Computed properties of BaSrSn3O8 (Cm)

BaSrSn3O8 was modelled from Ba2Sn3O8 (C2/m; itself a constructed crystal) by replacing 50% of the Ba by Sr in an ordered pattern.

How was it computed?
Structure relaxed by r2SCAN in the program VASP. Also run on that structure: the hybrid HSE06 (VASP). Relaxed separately: PBEsol (VASP).

Computing times, on virtual CPUs of a shared Intel Xeon server
Method | k-points | One run
r2SCAN (VASP) | 5×5×5 | 4.1 min on 4 CPUs
PBEsol (VASP) | 5×5×5 | 4.1 min on 2 CPUs
LAK (VASP) | 5×5×5 | 2.5 min on 6 CPUs
HSE06 (VASP) | 3×3×3 | 9.3 min on 16 CPUs
HSE06+BSE (VASP) | 4×4×5 | 25 min on 16 CPUs
One run is the wall time to compute the 13-atom cell from scratch, at fixed geometry with those k-points, plus any analysis of its bands, orbitals and charges, which differs between methods. The time of a method with +BSE in its name includes its semilocal bands and screening, but not the run whose gap it borrows.

Optical values are for the mean permittivity over polarisations, from direct transitions, broadened by 0.1 eV or more, and lack excitons, local fields and phonons. They have a k-mesh of their own (8×8×8), which can leave them a few per cent off. For HSE06 they come from the transitions of r2SCAN, all moved by the difference between the direct gaps, which can jump by a few tenths of an eV where that gap changes its k-point or its bands. The onset of absorption is not the band gap. In tests on known crystals, it was typically 23% too low in PBEsol and 8% too low in r2SCAN, but 9% too high with the hybrid HSE06.

What does the calculation predict?
Band gap (eV): r2SCAN gives 2.81, HSE06 gives 3.85, PBEsol gives 2.18
Formation energy (eV/atom): r2SCAN gives −2.327, PBEsol gives −2.199
Volume per atom (Å³): r2SCAN gives 15.64, PBEsol gives 15.52
Onset of strong absorption (10 per μm), in eV: r2SCAN gives 4.48, HSE06 gives 5.28, PBEsol gives 3.86

In r2SCAN the gap is indirect; the valence edge is mainly O p; the conduction edge is mainly Sn s and O s. Excitons were added by the Bethe-Salpeter equation (HSE06+BSE, in VASP), on r2SCAN bands moved rigidly to the gap of HSE06. The equation's k-mesh and limited bands can put its refractive index 5% off, or 10% near the absorption edge. HSE06's gap is often 1 to 3 eV too narrow in a wide-gap crystal, and about 1 eV in a thin film, which puts the excitons too low by as much, and an index up to 15% too high. In HSE06+BSE, the mean refractive index at 589 nm is 1.96.

What is known of its stability?
At 0 K, the machine-learned potential MACE-MPA-0 finds no imaginary vibration at the zone centre. Its r2SCAN energy of mixing from Ba2Sn3O8 and Sr2Sn3O8 in the C2/m structure is +8 meV/atom.

Where are the atoms?
The crystal is monoclinic (Cm). Its primitive cell in extended XYZ format, in Å:
13
Lattice="6.1258 -3.2417 -0.031 6.1258 3.2417 -0.031 -1.8562 0 5.1304" pbc="T T T"
O 0.401 0 2.075
O 9.996 0 2.998
O 3.823 0 2.735
O 6.517 0 2.432
O 5.699 -1.874 4.497
O 4.757 1.791 0.528
O 4.757 -1.791 0.528
O 5.699 1.874 4.497
Sn 0.008 0 0.005
Sn 5.181 -1.555 2.536
Sn 5.181 1.555 2.536
Sr 1.88 0 4.258
Ba 8.474 0 0.787